Relaxed surfaces of Ba3AlO5 (Pnma)

Miller indices refer to the conventional cell with roughly a = 10.5 Å, b = 8.2 Å, c = 7.2 Å. A slab's termination, or an adsorbate's site, needn't be the most stable one. Unless it was free, the lattice is the bulk crystal's, which may come from another functional.

A (010) slab (8 Al, 24 Ba and 40 O atoms), relaxed in r2SCAN:
72
Lattice="7.3161 0 0 0 10.2742 0 0 0 31.8541" pbc="T T F"
Ba 0.948 1.797 8.041
Ba 2.711 6.934 8.042
O 1.369 4.557 8.308
O 2.289 9.694 8.308
O 7.171 0.073 9.746
O 6.302 2.56 9.747
Al 2.353 4.173 9.717
O 3.804 5.21 9.746
O 4.673 7.697 9.748
Al 1.306 9.311 9.717
Ba 4.369 0.343 9.812
O 2.699 2.428 9.792
Ba 6.605 5.48 9.812
O 0.96 7.565 9.792
O 1.495 4.506 11.248
O 2.163 9.643 11.248
Ba 0.793 1.781 11.667
Ba 2.865 6.918 11.667
Ba 4.418 3.399 11.992
Ba 6.556 8.536 11.992
O 5.064 0.656 12.38
O 5.911 5.794 12.38
O 0.131 0.058 13.873
Al 5.939 1.007 13.869
O 2.567 2.453 13.881
O 6.387 2.725 13.859
Ba 0.718 4.795 13.869
O 3.528 5.195 13.873
Al 5.035 6.144 13.869
O 1.092 7.59 13.88
O 4.588 7.862 13.859
Ba 2.94 9.932 13.869
O 5.087 0.676 15.368
O 5.888 5.813 15.368
Ba 4.432 3.388 15.734
Ba 6.543 8.525 15.734
Ba 0.774 1.75 16.12
Ba 2.885 6.887 16.12
O 1.429 4.461 16.486
O 2.23 9.598 16.486
Ba 4.376 0.342 17.985
O 2.729 2.412 17.995
O 6.225 2.684 17.974
Al 2.281 4.13 17.986
O 3.789 5.079 17.981
Ba 6.598 5.479 17.985
O 0.929 7.549 17.995
O 4.75 7.821 17.974
Al 1.377 9.267 17.986
O 7.186 10.216 17.981
O 1.406 4.481 19.474
O 2.252 9.618 19.474
Ba 0.76 1.739 19.862
Ba 2.898 6.876 19.862
Ba 4.451 3.356 20.187
Ba 6.523 8.493 20.187
O 5.153 0.632 20.606
O 5.821 5.769 20.606
Ba 0.711 4.794 22.042
Ba 2.947 9.931 22.042
Al 6.011 0.964 22.138
O 2.644 2.577 22.107
O 6.357 2.709 22.062
O 3.513 5.064 22.108
Al 4.964 6.101 22.138
O 1.015 7.714 22.107
O 4.618 7.846 22.062
O 0.146 10.201 22.108
O 5.027 0.581 23.546
O 5.947 5.718 23.546
Ba 4.606 3.341 23.813
Ba 6.369 8.478 23.813

A (201) slab (12 Al, 36 Ba and 60 O atoms, net moment 2 μB), relaxed in r2SCAN:
108
Lattice="8.2218 0 0 0 17.8791 0 0 0 31.1149" pbc="T T F"
O 2.055 0.576 8.24
O 6.166 12.295 9.512
Ba 4.176 17.388 9.533
Ba 8.157 17.388 9.533
O 2.055 15.333 9.737
O 6.166 15.502 9.824
Ba 2.055 2.523 10.082
Ba 0.195 13.543 10.426
Ba 3.916 13.543 10.426
O 4.582 2.019 10.584
O 7.751 2.019 10.584
Al 6.166 11.219 10.941
O 2.055 17.847 11.11
O 2.055 4.803 11.198
O 4.697 10.353 11.24
O 7.636 10.353 11.24
Al 6.166 1.656 11.252
Ba 2.055 9.596 11.307
Al 2.055 16.082 11.337
O 6.166 17.739 11.401
Ba 6.166 7.997 11.489
O 0.563 7.298 11.774
O 3.548 7.298 11.774
O 2.055 12.55 11.915
O 6.166 12.74 11.912
Al 2.055 6.41 11.971
O 0.529 15.685 12.096
O 3.581 15.685 12.096
Ba 4.275 4.277 12.571
Ba 8.057 4.277 12.571
Ba 6.166 15.348 12.793
O 6.166 2.322 12.914
O 2.055 2.647 12.954
Ba 0.202 0.43 13.181
Ba 3.909 0.43 13.181
O 6.166 6.032 13.41
O 2.055 5.855 13.704
Ba 4.266 11.481 13.717
Ba 8.067 11.481 13.717
O 6.166 9.326 13.805
O 2.055 9.574 13.881
Ba 2.055 14.419 14.118
Ba 0.186 7.604 14.497
Ba 3.925 7.604 14.497
O 6.166 17.272 14.725
O 4.665 14.114 14.808
O 7.668 14.114 14.808
O 2.055 17.05 14.896
Al 6.166 5.446 15.096
O 4.682 4.539 15.348
O 7.65 4.539 15.348
O 2.055 11.991 15.405
Ba 2.055 3.823 15.507
Al 2.055 10.233 15.535
Ba 6.166 2.166 15.609
Al 6.166 13.635 15.578
O 6.166 11.877 15.71
O 0.572 1.45 15.767
O 3.539 1.45 15.767
Al 2.055 0.543 16.018
O 6.166 6.819 16.218
O 0.554 9.753 16.305
O 3.557 9.753 16.305
O 2.055 6.6 16.389
Ba 4.297 16.263 16.616
Ba 8.036 16.263 16.616
Ba 6.166 9.449 16.997
O 6.166 14.293 17.231
O 2.055 14.544 17.306
O 6.166 0.131 17.408
Ba 0.155 12.386 17.396
Ba 3.956 12.386 17.396
O 2.055 17.835 17.704
Ba 4.312 5.56 17.932
Ba 8.021 5.56 17.932
O 6.166 3.343 18.164
O 2.055 3.667 18.201
Ba 2.055 8.518 18.32
Ba 0.165 1.711 18.543
Ba 3.946 1.711 18.543
O 4.64 8.182 19.018
O 7.692 8.182 19.018
Al 6.166 17.456 19.141
O 2.055 11.125 19.204
O 6.166 11.317 19.2
O 4.674 16.569 19.339
O 7.659 16.569 19.339
Ba 2.055 15.871 19.623
O 2.055 6.128 19.715
Al 6.166 7.784 19.777
Ba 6.166 14.27 19.805
O 6.166 1.184 19.914
Al 2.055 4.331 19.863
O 0.587 13.515 19.871
O 3.524 13.515 19.871
O 6.166 6.019 20.003
Al 2.055 12.649 20.172
O 0.471 3.968 20.532
O 3.64 3.968 20.532
Ba 4.307 10.322 20.687
Ba 8.025 10.322 20.687
Ba 6.166 3.464 21.03
O 2.055 8.354 21.295
O 6.166 8.532 21.378
Ba 0.064 6.476 21.583
Ba 4.047 6.476 21.583
O 2.055 11.572 21.599
O 6.166 5.408 22.875
